Relaxed structures from a DFT study of an O vacancy near the interface of Al2O3 on Al0.25Ga0.75N(0001)

They can include metastable forms and reference structures, such as a clean host or a free molecule. Learned potentials proposed many of the starting structures, and made any amorphous part.

A periodic cell (Al142Ga112H8N150O157, charge -1, net moment 1 μB), relaxed in HSE06:
569
Lattice="11.037 11.47 0 -11.92 11.47 0 -0.3357 -0.4538 23.5157" pbc="T T T"
N -8.431 12.359 0.018
N 3.033 12.366 0.024
N -6.357 14.628 0.033
N 5.107 14.667 0.048
N 2.553 4.015 0.128
N -0.521 4.803 0.125
N -3.642 5.499 0.073
N 0.798 10.097 0.069
N 2.031 15.491 0.124
N -1.106 16.321 0.149
N 0.368 21.582 0.079
N 0.362 1.701 0.213
N 4.835 6.29 0.245
N -4.563 8.59 0.191
N 6.91 8.657 0.241
N -0.113 13.174 0.215
N -3.206 13.837 0.15
N 8.274 13.884 0.164
N 4.255 17.766 0.21
N 1.779 7.084 0.29
N -1.429 7.843 0.33
N -7.542 9.327 0.258
N 3.95 9.338 0.264
N -2.369 10.913 0.331
N 9.118 10.951 0.341
N -5.393 11.622 0.329
N 6.081 11.663 0.338
N 1.276 18.557 0.297
N -1.846 19.37 0.373
Al -6.748 12.926 0.732
Al 4.715 12.944 0.734
Ga -9.727 13.664 0.727
Ga 1.715 13.662 0.725
Ga -4.566 15.24 0.682
Ga 6.889 15.196 0.689
Ga -1.005 3.014 0.757
Ga 1.238 5.262 0.806
Ga -1.909 6.002 0.81
Ga -4.952 6.763 0.782
Ga -8.916 10.634 0.765
Ga 2.566 10.625 0.762
Ga -0.531 11.35 0.81
Ga -1.494 14.504 0.765
Ga -7.557 15.945 0.778
Ga 3.836 15.946 0.767
Ga 0.692 16.749 0.808
Ga -0.964 22.822 0.814
Al 3.554 7.566 0.856
Ga 0.374 8.35 0.851
Ga -2.812 9.089 0.9
Ga 8.669 9.113 0.912
Al -5.823 9.83 0.865
Al 5.659 9.861 0.887
Al -3.647 12.179 0.888
Al 7.836 12.2 0.889
Ga -2.581 17.583 0.855
Ga -5.164 18.245 0.859
Al 3.026 19.044 0.853
Ga -0.084 19.846 0.877
N -0.971 2.978 2.712
N 4.313 4.493 2.743
N -4.967 6.8 2.739
N 3.4 7.564 2.743
N -8.931 10.676 2.73
N 2.543 10.673 2.727
N -6.756 12.864 2.681
N 4.715 12.876 2.681
N -9.77 13.646 2.706
N 1.698 13.644 2.704
N -1.421 14.444 2.72
N -4.531 15.191 2.733
N 6.942 15.203 2.692
N 3.855 15.967 2.729
N 2.946 19.033 2.742
N 1.236 5.308 2.762
N -1.874 6.016 2.766
N 6.508 6.815 2.826
N 0.391 8.309 2.795
N -2.76 9.088 2.818
N 8.719 9.109 2.842
N -5.827 9.889 2.753
N 5.645 9.911 2.776
N -0.538 11.373 2.755
N 10.945 11.383 2.762
N -3.685 12.148 2.768
N 7.791 12.166 2.771
N 0.776 16.778 2.764
N -2.317 17.495 2.831
N -0.047 19.792 2.823
Ga 2.549 3.981 3.345
Ga -7.621 9.369 3.349
Al -5.426 11.653 3.34
Al 6.051 11.668 3.348
Al -8.482 12.406 3.34
Al 2.989 12.407 3.337
Ga -6.286 14.664 3.332
Ga 5.181 14.674 3.319
Ga 2.086 15.454 3.341
Ga 0.361 1.706 3.356
Ga -0.532 4.753 3.38
Ga -3.655 5.507 3.357
Ga 4.749 6.287 3.369
Al 1.684 7.049 3.373
Ga -1.413 7.808 3.38
Ga -4.533 8.579 3.405
Ga 6.947 8.598 3.426
Ga 3.862 9.371 3.355
Ga 0.803 10.12 3.396
Ga -2.322 10.889 3.392
Ga 9.158 10.902 3.4
Ga -0.092 13.174 3.353
Ga -3.198 13.945 3.365
Ga 8.284 13.955 3.355
Ga -0.992 16.226 3.389
Ga -4.098 16.976 3.393
Ga 4.299 17.757 3.352
Al 1.227 18.518 3.382
Ga -1.859 19.289 3.395
Ga 0.363 21.597 3.407
N -5.404 11.647 5.244
N 0.308 1.729 5.317
N -2.701 2.485 5.318
N 2.538 3.98 5.302
N -0.555 4.711 5.343
N -3.672 5.547 5.313
N -6.689 6.317 5.312
N 4.781 6.315 5.334
N 1.66 7.039 5.276
N -1.447 7.839 5.334
N -7.644 9.388 5.303
N 3.832 9.391 5.31
N 0.82 10.128 5.345
N -2.31 10.836 5.348
N 6.074 11.66 5.251
N -8.521 12.37 5.26
N 2.957 12.371 5.258
N -0.134 13.191 5.316
N -3.14 13.94 5.33
N -6.286 14.683 5.297
N 5.196 14.691 5.281
N 2.096 15.449 5.298
N 1.22 18.506 5.283
N -4.494 8.562 5.358
N 6.984 8.577 5.383
N -10.657 10.135 5.354
N 9.169 10.851 5.357
N -0.996 16.174 5.357
N -4.116 17.012 5.351
N -1.889 19.319 5.355
Ga 2.092 2.197 5.944
Al -0.979 2.963 5.946
Ga -4.07 3.738 5.916
Ga 4.313 4.508 5.897
Ga 1.219 5.257 5.948
Ga -1.878 6.028 5.92
Al -4.953 6.807 5.909
Al 6.523 6.813 5.913
Ga -8.055 7.583 5.915
Ga 3.423 7.586 5.921
Ga 0.344 8.329 5.934
Al -2.748 9.085 5.929
Al 8.731 9.095 5.939
Ga -5.851 9.868 5.911
Ga 5.626 9.877 5.918
Al -8.931 10.635 5.925
Al 2.545 10.635 5.925
Ga -3.638 12.147 5.925
Ga 7.84 12.158 5.928
Ga -6.749 12.899 5.902
Ga 4.727 12.906 5.901
Ga 1.648 13.665 5.941
Ga -4.511 15.201 5.922
Ga 3.87 15.98 5.888
Ga -2.318 17.501 5.923
Ga -0.098 19.802 5.938
Ga -0.093 -0.074 5.964
Ga -0.536 11.39 5.96
Al -1.419 14.428 5.95
Ga 0.775 16.724 5.952
N 4.265 4.497 7.839
N -4.947 6.808 7.799
N 6.528 6.814 7.806
N -2.727 9.098 7.828
N 8.752 9.106 7.838
N -8.913 10.608 7.826
N 2.562 10.611 7.827
N 3.827 15.968 7.832
N -0.059 -0.046 7.924
N 2.055 2.23 7.924
N -0.983 2.909 7.859
N -4.044 3.704 7.872
N 1.248 5.229 7.928
N -1.863 6.014 7.864
N -8.045 7.623 7.869
N 3.427 7.627 7.876
N 0.345 8.317 7.886
N -5.894 9.875 7.861
N 5.58 9.884 7.868
N -0.501 11.419 7.92
N -3.637 12.172 7.886
N 7.84 12.182 7.889
N -6.763 12.913 7.855
N 4.715 12.92 7.855
N 1.615 13.699 7.922
N -1.42 14.375 7.863
N -4.485 15.169 7.878
N 0.81 16.698 7.931
N -2.301 17.485 7.869
N -0.092 19.789 7.889
Ga -6.722 6.299 8.413
Ga 4.755 6.302 8.412
Ga -4.519 8.619 8.436
Ga 6.957 8.625 8.437
Ga -6.297 14.706 8.433
Ga 5.183 14.709 8.439
Al 0.327 1.693 8.541
Al -2.732 2.454 8.46
Al 2.568 3.972 8.478
Ga -0.573 4.721 8.504
Ga -3.639 5.525 8.467
Ga 1.676 7.055 8.507
Ga -1.422 7.794 8.503
Al -7.622 9.379 8.465
Al 3.854 9.383 8.469
Ga -10.672 10.097 8.533
Ga 0.807 10.096 8.534
Ga -2.285 10.886 8.499
Ga 9.193 10.892 8.501
Ga -5.42 11.66 8.498
Ga 6.057 11.668 8.503
Ga -8.528 12.392 8.504
Ga 2.952 12.395 8.509
Al -0.111 13.159 8.54
Al -3.172 13.918 8.453
Al 2.13 15.44 8.476
Ga -1.014 16.19 8.501
Ga -4.081 16.997 8.459
Ga 1.238 18.526 8.503
Ga -1.863 19.267 8.501
N -2.703 2.475 10.344
N -6.708 6.277 10.334
N 4.767 6.28 10.334
N -3.14 13.941 10.335
N 2.649 3.979 10.39
N -3.668 5.537 10.417
N -4.54 8.698 10.372
N 6.936 8.704 10.373
N -7.623 9.413 10.362
N 3.853 9.417 10.366
N -2.263 10.882 10.448
N 9.214 10.888 10.449
N -6.321 14.739 10.369
N 5.163 14.741 10.377
N 2.214 15.448 10.386
N -4.111 17.01 10.41
N -1.857 19.233 10.449
N 0.3 1.683 10.493
N -0.604 4.7 10.477
N 1.692 7.028 10.482
N -1.417 7.759 10.452
N -10.63 10.044 10.498
N 0.85 10.043 10.501
N -5.456 11.673 10.461
N 6.02 11.68 10.466
N -8.556 12.359 10.472
N 2.927 12.362 10.48
N -0.134 13.149 10.491
N -1.042 16.17 10.473
N 1.255 18.5 10.477
Ga -4.075 3.717 10.919
Ga 1.233 5.199 10.891
Ga -4.516 15.187 10.896
Ga 0.796 16.671 10.88
Al -1.022 2.934 11.042
Al 4.382 4.562 10.978
Ga -4.974 6.867 10.957
Ga 6.503 6.87 10.952
Ga -7.981 7.597 10.967
Ga 3.495 7.6 10.966
Ga -2.731 9.106 11
Ga 8.747 9.11 10.994
Al -5.885 9.907 10.985
Al 5.592 9.912 10.989
Ga -3.637 12.162 11.047
Ga -6.798 12.979 11.009
Ga 4.682 12.984 11.028
Al -1.459 14.402 11.031
Al 3.942 16.03 10.985
Ga 2.081 2.228 11.057
Ga 0.34 8.254 11.144
Al -8.927 10.599 11.1
Al 2.553 10.601 11.109
Ga 7.841 12.162 11.056
Ga 1.645 13.701 11.065
Ga -0.101 19.725 11.139
Ga -1.941 6.011 11.171
Ga -11.979 11.286 11.182
Ga -0.499 11.285 11.182
Ga -2.382 17.483 11.159
H -3.592 12.204 12.588
H 7.881 12.197 12.596
O 1.156 4.983 12.721
O -4.87 7.347 12.722
O 6.601 7.354 12.716
O -6.146 9.903 12.726
O 5.325 9.918 12.729
O -4.591 14.821 12.721
O -7.182 16.227 12.745
O 0.74 16.459 12.708
O -7.59 7.476 12.769
O 3.879 7.486 12.768
O -2.404 8.954 12.822
O -7.185 13.469 12.825
O 6.894 14.833 12.753
O 4.3 16.223 12.752
O -2.846 20.431 12.814
O -1.073 2.975 12.869
O -8.889 10.774 12.894
O 2.587 10.781 12.905
O 4.3 13.483 12.85
O -1.508 14.434 12.854
O 1.869 2.413 12.981
O -2.471 6.108 13.008
O 0.239 7.866 13.047
O -0.241 10.718 12.989
O 1.441 13.897 12.986
O -2.914 17.589 12.991
O -0.195 19.337 13.039
O -0.682 22.193 12.988
Al -3.759 19.119 13.545
Al -3.314 7.643 13.558
Al -6.234 14.831 13.598
Al 5.253 14.844 13.633
Al 0.513 3.555 13.667
Al -6.147 8.292 13.692
Al 5.325 8.304 13.691
Al -3.168 14.294 13.716
Al 0.07 15.04 13.656
Al -2.721 2.845 13.752
Al 4.003 6.046 13.786
Al 0.84 6.365 13.786
Al -7.321 10.727 13.831
Al 4.16 10.748 13.845
Al 3.564 17.507 13.792
Al 0.411 17.837 13.776
Al -0.897 9.183 13.947
Al -1.342 20.65 13.944
Al -8.597 13.597 13.958
Al 2.885 13.626 13.986
Al -10.34 11.139 14.184
Al 1.147 11.136 14.184
O -0.362 5.351 14.598
O 2.419 6.166 14.642
O -3.212 12.735 14.618
O 8.26 12.747 14.628
O -0.794 16.793 14.559
O 1.984 17.635 14.642
O 6.975 8.569 14.74
Al -2.142 5.702 14.799
O -4.502 8.557 14.753
O -6.366 11.855 14.808
O 5.122 11.868 14.827
O -7.782 14.961 14.81
Al -2.575 17.169 14.769
O -6.364 6.776 14.911
O 5.113 6.785 14.901
O -7.228 9.298 14.863
O 4.248 9.312 14.869
O 3.718 14.987 14.851
O -1.879 7.598 14.989
O -8.806 12.123 14.971
O 2.684 12.138 14.985
O -5.221 14.348 15.038
O -2.908 15.424 14.992
O -2.296 19.074 14.962
O 0.455 0.79 15.075
O -2.451 3.952 15.051
O 0.752 9.635 15.123
O -1.989 10.188 15.115
O 9.484 10.195 15.108
O 0.022 12.26 15.061
O 6.26 14.377 15.09
O 0.314 21.105 15.114
Al -1.73 11.909 15.25
Al 9.738 11.914 15.265
O 0.844 3.348 15.401
Al -4.864 12.537 15.423
Al 6.619 12.551 15.448
O 0.419 14.81 15.388
O -3.952 5.847 15.538
O -4.391 17.321 15.512
Al -3.458 9.535 15.839
Al 8.015 9.544 15.831
Al -4.961 7.236 16.009
Al 6.523 7.241 15.996
Al -4.422 15.59 16.117
Al -3.971 4.135 16.189
Al -0.113 4.742 16.332
Al -7.393 12.208 16.345
Al -0.533 16.2 16.301
Al 2.363 6.346 16.415
O -4.202 11 16.4
O 7.287 11.008 16.413
Al 4.093 12.218 16.366
Al 1.928 17.817 16.413
Al -7.615 15.3 16.539
Al 0.555 1.93 16.564
Al -7.442 9.023 16.554
Al 4.039 9.028 16.561
Al 0.127 13.393 16.555
Al 3.916 15.321 16.595
O -8.956 8.098 16.725
O 2.524 8.096 16.728
O -2.153 17.159 16.746
O -1.161 1.292 16.78
O -1.726 5.687 16.819
Al 0.993 9.096 16.775
O -1.584 12.742 16.77
O 0.302 17.621 16.819
Al 0.554 20.577 16.768
O 0.744 6.153 16.859
Al -1.828 7.466 16.916
Al -2.25 18.949 16.879
O -3.917 19.633 16.948
O -3.486 8.167 16.979
O -5.761 12.797 17.022
O 5.728 12.797 17.048
O -8.119 13.708 17.113
O 3.384 13.727 17.141
O -6.021 15.847 17.123
O -6.165 7.939 17.223
O 5.32 7.944 17.212
O 5.492 15.88 17.24
O 3.255 5.087 17.266
O -0.671 8.774 17.305
O -7.519 10.652 17.293
O 3.963 10.657 17.307
O 2.82 16.569 17.288
O -1.113 20.268 17.282
O -0.631 14.883 17.541
O -0.194 3.415 17.56
O -3.406 15.149 17.579
O -2.978 3.703 17.672
Al -4.754 11.747 17.923
Al 6.737 11.742 17.943
Al -2.299 13.841 17.928
Al -1.858 2.385 17.963
O -10.41 12.803 18.012
O 1.087 12.786 17.991
O -9.914 9.805 18.355
O 1.564 9.795 18.363
Al -2.815 16.716 18.436
Al -2.397 5.242 18.566
O -3.425 12.567 18.628
O 8.055 12.577 18.654
Al -8.669 13.695 18.8
Al 2.8 13.699 18.814
O -2.188 18.574 18.793
O -1.752 7.105 18.863
Al -6.422 7.584 18.948
Al 5.08 7.586 18.942
Al -6.091 15.993 18.908
Al -1.193 9.214 18.981
Al -1.65 20.684 18.963
O -5.577 10.697 19.082
O 5.908 10.706 19.107
Al -10.402 11.379 19.107
Al 1.084 11.378 19.102
Al 5.436 16.017 19.064
O 2.109 3.596 19.223
O 4.657 5.91 19.246
O -2.795 10.012 19.216
O 8.675 10.02 19.219
Al -7.4 10.563 19.216
Al 4.091 10.567 19.231
O -0.634 10.928 19.183
O 1.637 15.058 19.237
O -1.08 22.398 19.177
Al 0.282 3.368 19.348
Al 2.941 5.215 19.266
O -7.75 8.727 19.26
O 3.744 8.727 19.259
O -4.441 16.583 19.337
Al 2.471 16.687 19.251
O 4.194 17.391 19.299
O 1.227 18.028 19.339
O 1.69 6.553 19.371
Al -0.201 14.863 19.351
O -0.918 2.066 19.493
O -0.835 4.842 19.502
Al 1.951 8.361 19.536
O -8.525 11.988 19.463
O 2.954 11.993 19.479
O -1.368 13.535 19.465
O -7.146 14.664 19.488
O 4.32 14.672 19.538
O -1.319 16.327 19.452
Al 1.483 19.832 19.525
O -3.956 5.114 19.58
Al -2.078 11.866 19.567
Al 9.4 11.86 19.581
Al -0.183 6.571 19.7
Al -4.372 9.601 19.729
Al -0.654 18.047 19.698
O -4.997 8.014 19.813
O 6.5 8.008 19.793
Al 7.106 9.592 19.761
O -0.34 19.895 19.934
O 0.12 8.422 19.957
O -10.342 11.119 21.017
O 1.136 11.121 21.02
Al -4.321 16.532 21.127
O 0.563 3.552 21.228
O 3.115 5.033 21.192
O -7.51 10.521 21.189
O 3.972 10.528 21.197
O -5.24 13.396 21.191
O 6.257 13.502 21.236
O 0.042 15.042 21.234
O 2.586 16.512 21.178
O -9.453 8.581 21.344
O -2.644 11.997 21.285
O 8.831 11.993 21.3
O 2.052 8.59 21.351
O -8.515 13.669 21.413
O 2.927 13.682 21.437
Al -6.686 14.31 21.422
Al 4.755 14.337 21.429
O -3.057 15.235 21.43
O -6.065 16.104 21.419
O 5.335 16.161 21.423
O -2.545 3.769 21.486
Al -3.898 5.042 21.52
O -0.671 6.288 21.46
O -4.247 9.668 21.499
O 7.23 9.661 21.52
O -1.073 17.761 21.459
O -3.469 6.842 21.611
O 4.827 7.545 21.602
O -6.671 7.559 21.602
O -1.459 9.197 21.623
Al 0.477 9.517 21.636
Al -8.745 11.843 21.551
Al 2.729 11.846 21.555
O -1.888 20.662 21.641
Al 0.007 20.983 21.642
Al -0.886 4.467 21.724
N -3.935 18.155 21.738
Al 2.264 3.566 21.76
Al 6.663 7.937 21.815
Al -4.866 7.99 21.761
Al -3.639 13.499 21.782
Al 7.877 13.509 21.783
Al 1.749 15.04 21.751
Al -1.405 15.973 21.761
Al 4.555 5.795 21.896
Al -7.832 8.918 21.907
Al 3.685 8.909 21.911
Al 4.007 17.286 21.859
Al -1.857 7.46 22.019
Al -2.738 10.396 22.027
Al 8.745 10.377 22.038
Al -2.328 18.881 22.056
H 0.018 1.218 22.709
H -0.463 12.7 22.712
H 1.415 6.658 22.787
H -5.7 11.157 22.821
H 5.779 11.165 22.831
H 0.891 18.133 22.794
